Relaxed structures from a DFT study of these cases:
- interstitial Y in Al3Y (P63/mmc)
- Al vacancy in Al3Y (P63/mmc)
- Y on Al's site in Al3Y (P63/mmc)
- Y vacancy in Al3Y (P63/mmc)
- Y on Al's site paired with interstitial Al in Al3Y (P63/mmc)
- Al on Y's site in Al3Y (P63/mmc)

They can include metastable forms and reference structures, such as a clean host or a free molecule. Learned potentials proposed many of the starting structures, and made any amorphous part.

A periodic cell (Al73Y23), relaxed in r2SCAN:
96
Lattice="6.2992 -10.9106 0 -6.2992 -10.9106 0 0 0 -13.7064" pbc="T T T"
Y 0 -7.274 -12.703
Al -4.936 -10.123 -12.574
Al -1.363 -10.119 -12.56
Al 1.362 -10.12 -12.559
Al 4.934 -10.123 -12.574
Al -3.146 -7.031 -12.559
Al 3.146 -7.03 -12.559
Al -1.784 -4.671 -12.559
Al 1.784 -4.67 -12.56
Al -0.001 -1.576 -12.573
Y 0 -18.182 -12.536
Al -1.774 -15.571 -12.545
Al 1.774 -15.572 -12.545
Y -3.148 -12.73 -12.537
Y 3.146 -12.73 -12.536
Al -0.001 -12.499 -12.545
Al -0.001 -20.243 -10.275
Al -1.839 -17.186 -10.265
Al 1.84 -17.187 -10.265
Al -3.205 -14.821 -10.265
Al 3.206 -14.821 -10.264
Al -4.933 -11.7 -10.275
Al 4.931 -11.7 -10.275
Al -1.367 -11.634 -10.265
Al 1.365 -11.635 -10.265
Y -3.18 -9.109 -10.32
Y 3.178 -9.109 -10.319
Y 0 -3.604 -10.319
Y 0 -14.547 -10.215
Al -0.001 -9.112 -10.242
Al -1.592 -6.356 -10.242
Al 1.592 -6.354 -10.242
Y 0 -18.182 -7.996
Al -1.877 -15.63 -7.995
Al 1.877 -15.632 -7.995
Y -3.148 -12.73 -7.995
Y 3.147 -12.73 -7.995
Al -0.002 -12.379 -7.996
Al -4.928 -10.118 -7.996
Al 4.927 -10.119 -7.995
Al -1.386 -9.976 -7.995
Al 1.383 -9.979 -7.996
Al 0.004 -7.273 -7.998
Al -3.033 -7.122 -7.995
Al 3.035 -7.119 -7.996
Al -1.651 -4.723 -7.996
Al 1.651 -4.722 -7.995
Al -0.001 -1.584 -7.996
Y 0 -14.547 -5.775
Al -1.59 -6.356 -5.75
Al -0.001 -20.242 -5.716
Al -1.84 -17.186 -5.726
Al 1.84 -17.187 -5.726
Al -3.206 -14.82 -5.726
Al 3.206 -14.822 -5.726
Al -4.933 -11.7 -5.715
Al 4.931 -11.7 -5.716
Al -1.367 -11.634 -5.726
Al 1.365 -11.634 -5.726
Y -3.179 -9.109 -5.671
Al -0.001 -9.109 -5.75
Y 3.178 -9.108 -5.672
Al 1.591 -6.355 -5.75
Y 0 -3.604 -5.673
Y 0 -18.182 -3.455
Y -3.148 -12.73 -3.455
Y 3.147 -12.73 -3.455
Al -1.774 -15.571 -3.446
Al 1.774 -15.572 -3.446
Al -0.001 -12.499 -3.446
Al -4.936 -10.123 -3.418
Al -1.363 -10.119 -3.432
Al 1.362 -10.12 -3.432
Al 4.934 -10.123 -3.418
Al -3.146 -7.03 -3.432
Al 3.146 -7.03 -3.432
Al -1.784 -4.671 -3.432
Al 1.783 -4.67 -3.432
Al -0.001 -1.576 -3.418
Y 0 -7.273 -3.288
Al -0.001 -20.228 -1.142
Al -1.743 -17.147 -1.142
Al 1.743 -17.147 -1.142
Al -3.123 -14.757 -1.142
Al 3.123 -14.757 -1.142
Y 0 -14.547 -1.142
Al -4.92 -11.707 -1.142
Al -1.381 -11.737 -1.142
Al 1.38 -11.738 -1.142
Al 4.918 -11.707 -1.142
Al -0.001 -9.4 -1.142
Y -3.137 -9.085 -1.143
Y 3.136 -9.084 -1.142
Al -1.842 -6.211 -1.142
Al 1.841 -6.21 -1.143
Y -0.001 -3.652 -1.142

A periodic cell (Al71Y25), relaxed in r2SCAN:
96
Lattice="6.2992 -10.9106 0 -6.2992 -10.9106 0 0 0 -13.7064" pbc="T T T"
Y 0 -18.203 -12.565
Al -1.743 -15.555 -12.566
Al 1.742 -15.555 -12.566
Y -3.135 -12.719 -12.566
Y 3.134 -12.719 -12.566
Al 0 -12.48 -12.566
Al -4.932 -10.138 -12.566
Al -1.372 -10.118 -12.566
Al 1.371 -10.118 -12.566
Al 4.931 -10.138 -12.565
Y 0 -7.247 -12.565
Al -3.183 -7.02 -12.565
Al 3.182 -7.02 -12.565
Al -1.813 -4.639 -12.566
Al 1.812 -4.639 -12.566
Al 0 -1.605 -12.566
Al 0 -20.255 -10.285
Al -1.742 -17.148 -10.281
Al 1.742 -17.148 -10.281
Al -3.123 -14.767 -10.286
Al 3.122 -14.767 -10.286
Y 0 -14.523 -10.274
Al -4.924 -11.725 -10.289
Al -1.368 -11.695 -10.268
Al 1.367 -11.695 -10.268
Al 4.923 -11.725 -10.289
Al 0 -9.334 -10.331
Y -3.168 -9.085 -10.311
Y 3.167 -9.085 -10.311
Al -1.837 -6.224 -10.316
Al 1.836 -6.224 -10.316
Y 0 -3.664 -10.295
Y 0 -7.176 -8.207
Y 0 -18.208 -7.981
Al -1.765 -15.571 -8.001
Al 1.765 -15.571 -8.001
Y -3.151 -12.75 -7.998
Y 3.15 -12.75 -7.998
Al 0 -12.468 -7.966
Al -4.93 -10.152 -8.022
Al 4.929 -10.152 -8.022
Al -1.403 -10.104 -8.038
Al 1.403 -10.104 -8.038
Al -3.149 -7.042 -8.007
Al 3.148 -7.042 -8.007
Al -1.792 -4.655 -8.005
Al 1.791 -4.655 -8.005
Al 0 -1.61 -8.008
Al 0 -20.29 -5.712
Al -1.798 -17.16 -5.712
Al 1.797 -17.16 -5.712
Al -3.162 -14.789 -5.712
Al 3.162 -14.789 -5.712
Y 0 -14.541 -5.712
Al -4.919 -11.743 -5.712
Al 4.918 -11.743 -5.712
Al -1.381 -11.649 -5.712
Al 1.38 -11.648 -5.712
Y -3.278 -9.106 -5.712
Y 3.277 -9.106 -5.712
Y 0 -8.913 -5.712
Al -1.753 -6.263 -5.712
Al 1.752 -6.263 -5.712
Y 0 -3.64 -5.712
Al 0 -12.468 -3.459
Y 0 -18.208 -3.443
Al -1.766 -15.571 -3.424
Al 1.765 -15.571 -3.424
Y -3.151 -12.75 -3.426
Y 3.15 -12.75 -3.427
Al -4.93 -10.152 -3.403
Al 4.929 -10.152 -3.403
Al -1.403 -10.104 -3.386
Al 1.403 -10.104 -3.386
Al -3.149 -7.042 -3.417
Al 3.148 -7.042 -3.417
Al -1.792 -4.655 -3.419
Al 1.791 -4.655 -3.419
Al 0 -1.61 -3.417
Y 0 -7.176 -3.218
Y 0 -14.523 -1.15
Al -1.368 -11.695 -1.157
Al 1.367 -11.695 -1.157
Al 0 -20.255 -1.14
Al -1.742 -17.148 -1.143
Al 1.742 -17.148 -1.143
Al -3.123 -14.767 -1.138
Al 3.122 -14.767 -1.138
Al -4.924 -11.725 -1.136
Al 4.923 -11.725 -1.136
Al 0 -9.334 -1.093
Y -3.168 -9.085 -1.113
Y 3.167 -9.085 -1.113
Al -1.837 -6.224 -1.109
Al 1.836 -6.224 -1.109
Y 0 -3.664 -1.13
